Relaxed crystal structures

Mg2Pd5ZnB2 (P4/mbm), relaxed in r2SCAN:
{"group": "P4/mbm", "cell": {"a": 9.351, "c": 3.068}, "sites": [["Mg", "4g", 0.1754, 0.6754, 0], ["Pd", "2c", 0, 0.5, 0.5], ["Pd", "8j", 0.0724, 0.2158, 0.5], ["Zn", "2a", 0, 0, 0], ["B", "4g", 0.3737, 0.8737, 0]]}

Mg2Pd5Hg2Zn (P4/mmm), relaxed in r2SCAN:
{"group": "P4/mmm", "cell": {"a": 3.111, "c": 16.557}, "sites": [["Zn", "1a", 0, 0, 0], ["Pd", "2h", 0.5, 0.5, 0.0873], ["Mg", "2g", 0, 0, 0.1849], ["Pd", "2h", 0.5, 0.5, 0.2788], ["Hg", "2g", 0, 0, 0.3903], ["Pd", "1d", 0.5, 0.5, 0.5]]}

Mg2Pd5Hg2Cd (P4/mmm), relaxed in r2SCAN:
{"group": "P4/mmm", "cell": {"a": 3.026, "c": 18.178}, "sites": [["Cd", "1a", 0, 0, 0], ["Pd", "2h", 0.5, 0.5, 0.103], ["Mg", "2g", 0, 0, 0.1958], ["Pd", "2h", 0.5, 0.5, 0.2879], ["Hg", "2g", 0, 0, 0.3947], ["Pd", "1d", 0.5, 0.5, 0.5]]}

Mg2Pd5HgTl2 (R-3m), relaxed in r2SCAN:
{"group": "R-3m", "cell": {"a": 4.588, "c": 28.537}, "sites": [["Hg", "3a", 0, 0, 0], ["Pd", "6c", 0, 0, 0.0975], ["Tl", "6c", 0, 0, 0.203], ["Pd", "6c", 0, 0, 0.3012], ["Mg", "6c", 0, 0, 0.3976], ["Pd", "3b", 0, 0, 0.5]]}

Mg2Pd5HgPb2 (R3m), relaxed in r2SCAN:
{"group": "R3m", "cell": {"a": 4.649, "c": 28.458}, "sites": [["Hg", "3a", 0, 0, 0], ["Pd", "3a", 0, 0, 0.0975], ["Mg", "3a", 0, 0, 0.1956], ["Pd", "3a", 0, 0, 0.2961], ["Mg", "3a", 0, 0, 0.3939], ["Pd", "3a", 0, 0, 0.4944], ["Pb", "3a", 0, 0, 0.5953], ["Pd", "3a", 0, 0, 0.697], ["Pb", "3a", 0, 0, 0.7954], ["Pd", "3a", 0, 0, 0.8941]]}

Mg2Pd5CdBi2 (R3m), relaxed in r2SCAN:
{"group": "R3m", "cell": {"a": 4.672, "c": 28.627}, "sites": [["Cd", "3a", 0, 0, 0], ["Pd", "3a", 0, 0, 0.0959], ["Mg", "3a", 0, 0, 0.1961], ["Pd", "3a", 0, 0, 0.2984], ["Mg", "3a", 0, 0, 0.3942], ["Pd", "3a", 0, 0, 0.4955], ["Bi", "3a", 0, 0, 0.596], ["Pd", "3a", 0, 0, 0.6963], ["Bi", "3a", 0, 0, 0.7956], ["Pd", "3a", 0, 0, 0.8961]]}

Mg2Pd5CdPb2 (R3m), relaxed in r2SCAN:
{"group": "R3m", "cell": {"a": 4.631, "c": 28.426}, "sites": [["Cd", "3a", 0, 0, 0], ["Pd", "3a", 0, 0, 0.097], ["Mg", "3a", 0, 0, 0.1969], ["Pd", "3a", 0, 0, 0.2986], ["Mg", "3a", 0, 0, 0.3956], ["Pd", "3a", 0, 0, 0.4969], ["Pb", "3a", 0, 0, 0.5973], ["Pd", "3a", 0, 0, 0.6977], ["Pb", "3a", 0, 0, 0.7962], ["Pd", "3a", 0, 0, 0.8957]]}

Mg2Pd5CdPb2 (I4/m), relaxed in r2SCAN:
{"group": "I4/m", "cell": {"a": 10.343, "c": 6.57}, "sites": [["Cd", "2a", 0, 0, 0], ["Cd", "2b", 0, 0, 0.5], ["Mg", "8h", 0.1001, 0.2968, 0], ["Pb", "8h", 0.3993, 0.1994, 0], ["Pd", "16i", 0.1995, 0.0991, 0.2449], ["Pd", "4d", 0, 0.5, 0.25]]}

Mg2Pd5CdPb2 (P4mm), relaxed in r2SCAN:
{"group": "P4mm", "cell": {"a": 3.29, "c": 16.496}, "sites": [["Cd", "1a", 0, 0, 0], ["Pd", "1b", 0.5, 0.5, 0.0964], ["Mg", "1a", 0, 0, 0.1873], ["Pd", "1b", 0.5, 0.5, 0.2758], ["Pb", "1a", 0, 0, 0.3891], ["Pd", "1b", 0.5, 0.5, 0.501], ["Mg", "1a", 0, 0, 0.5907], ["Pd", "1b", 0.5, 0.5, 0.6803], ["Pb", "1a", 0, 0, 0.7928], ["Pd", "1b", 0.5, 0.5, 0.9053]]}
